Relaxed surfaces of MgNi3P2 (C2/m)

Miller indices refer to the conventional cell with roughly a = 14.7 Å, b = 3.5 Å, c = 8.9 Å, beta = 107.0°. A slab's termination, or an adsorbate's site, needn't be the most stable one. Unless it was free, the lattice is the bulk crystal's, which may come from another functional.

A (511) slab (18 Mg, 54 Ni and 36 P atoms), relaxed in PBEsol with the first 38 atoms held:
108
Lattice="9.6089 0 0 -1.2103 11.4334 0 0 0 26.4568" pbc="T T F"
Ni 2.215 5.166 11.206
Mg 7.02 5.166 11.206
P 8.622 0.954 11.46
Ni 8.808 3.204 11.781
P 1.867 9.238 11.933
Ni 6.643 1.981 11.957
Mg 3.881 2.854 12.149
Ni 3.196 7.34 12.132
Ni 3.311 0.102 12.223
Ni 1.035 1.38 12.211
P 4.406 5.491 12.193
P 8.339 7.425 12.241
Ni -0.06 5.576 12.301
Mg -0.746 10.061 12.285
P 1.269 3.678 12.501
Ni 6.102 10.935 12.477
Ni 3.936 9.711 12.653
P 5.333 0.528 12.974
Ni 0.921 7.749 13.228
Mg 5.725 7.749 13.228
P 7.327 3.537 13.483
Ni 7.514 5.787 13.803
P 1.783 0.388 13.956
Ni 5.348 4.564 13.98
Ni 2.016 2.685 14.246
Ni -0.259 3.963 14.234
Mg 2.587 5.437 14.172
P 3.111 8.074 14.216
Ni 1.901 9.923 14.155
Mg 8.779 1.211 14.307
Ni 8.254 8.159 14.324
P 7.044 10.008 14.264
Ni 6.017 2.084 14.5
P -0.026 6.261 14.524
Ni 3.852 0.861 14.676
P 4.038 3.111 14.997
Ni -0.374 10.332 15.251
Mg 4.43 10.332 15.251
Mg 8.391 11.254 7.332
P 0.382 7.192 7.537
P 4.631 4.021 7.83
P 7.148 0.325 7.994
Ni 0.582 9.359 7.96
P 1.428 2.173 8.079
Ni 5.977 2.183 8.125
Ni 2.419 7.702 8.142
Ni 4.606 6.225 8.231
Ni 8.099 8.176 8.165
Mg 5.305 9.099 8.195
Ni 2.607 0.323 8.312
Mg 2.011 4.801 8.309
P 2.637 9.927 8.296
Ni 8.713 5.852 8.682
Ni 6.526 4.59 8.762
Mg 8.435 2.671 8.915
P 6.643 6.778 8.887
Ni 3.567 2.531 9.116
P -0.936 9.798 9.51
Ni 0.492 0.624 9.798
P 3.178 6.644 9.849
Mg 5.198 0.254 9.899
Ni 6.707 10.837 9.944
P 5.736 2.892 10.133
Ni 4.408 4.626 10.19
P 0.041 4.758 10.23
Ni 3.353 8.96 10.174
Ni 1.101 10.26 10.248
Ni 1.31 2.958 10.261
Mg 0.582 7.472 10.291
P 2.593 1.083 10.442
Ni 7.324 8.37 10.55
Ni 5.196 7.108 10.632
P 5.379 9.387 10.967
P 6.065 6.124 15.498
Ni 6.238 8.403 15.81
Ni 4.109 7.089 15.912
P 0.478 2.985 16.021
Ni 1.684 1.095 16.173
Ni 0.762 5.238 16.209
Mg 1.299 8.008 16.187
P 1.784 10.753 16.222
P 6.889 1.154 16.308
Mg 7.453 3.828 16.273
Ni 8.113 6.586 16.268
Ni 7.065 10.901 16.271
Ni 4.769 4.642 16.543
P 8.263 8.875 16.592
Ni 2.572 3.412 16.696
P 2.818 5.596 17.112
Ni 9.046 1.589 17.39
P 4.789 8.728 17.542
Mg 4.196 1.375 17.594
Ni 4.932 10.903 17.681
Ni 2.724 9.715 17.795
Ni 0.48 3.768 18.12
P 8.794 5.615 18.136
Ni 3.299 7.393 18.242
Ni 6.829 9.261 18.214
Mg -0.166 10.704 18.167
Ni 6.69 1.793 18.336
P 1.603 1.904 18.324
P 5.667 3.706 18.334
Mg 6.157 6.407 18.25
Ni -0.613 7.847 18.317
Ni 1.209 6.238 18.417
P 8.051 0.002 18.656
Ni 7.725 3.946 18.808
P 1.434 8.358 18.931

A (110) slab (9 Mg, 27 Ni and 18 P atoms), relaxed in PBEsol with the first 21 atoms held:
54
Lattice="7.5859 0 0 -2.5667 8.5617 0 0 0 25.6374" pbc="T T F"
Ni 4.413 5.541 10.96
Mg 4.199 8.316 11.108
Ni 6.552 2.529 11.256
Mg -0.403 5.688 11.634
P 1.684 0.85 11.787
Ni 1.365 3.024 11.867
Ni 1.098 8.536 12.198
P 2.98 4.347 12.348
Ni 2.597 6.555 12.415
P 5.212 1.496 12.679
Ni 5.073 3.912 12.819
P 4.933 6.329 12.959
Ni -0.038 1.27 13.222
P -0.421 3.477 13.289
Ni -1.106 7.85 13.439
Ni 1.194 4.8 13.771
P 0.875 6.974 13.851
Mg 2.962 2.136 14.003
Ni 3.593 5.296 14.381
Mg 3.379 8.07 14.53
Ni 5.732 2.283 14.678
Mg 4.556 2.642 7.5
Mg -2.494 8.534 7.911
Ni -0.304 2.674 7.96
P 2.442 1.11 8.337
Ni 2.166 3.249 8.589
P 3.723 4.703 8.857
Ni 4.403 0.304 9.069
Ni 3.416 6.848 9.125
P 6.05 1.64 9.287
Ni 5.818 4.204 9.392
P -1.884 6.5 9.404
P 0.361 3.807 9.753
Ni 0.803 1.575 9.896
Ni -0.382 8.057 10.037
Ni 2.025 5.029 10.368
P 1.608 7.176 10.419
Mg 3.766 2.449 10.599
Mg -1.328 5.277 15.005
P 0.949 0.72 15.18
Ni 0.515 2.82 15.292
Ni 0.335 8.365 15.566
P 2.227 4.092 15.824
Ni 1.792 6.378 15.75
P 4.418 1.285 16.201
Ni 4.295 3.518 16.224
Ni -1.905 7.525 16.372
Ni 6.614 0.841 16.555
P 6.407 3.091 16.814
Ni 0.386 4.617 16.969
P -0.019 6.714 17.065
P 3.644 7.249 17.069
Ni 3.05 5.263 17.423
Mg 5.482 5.311 17.892
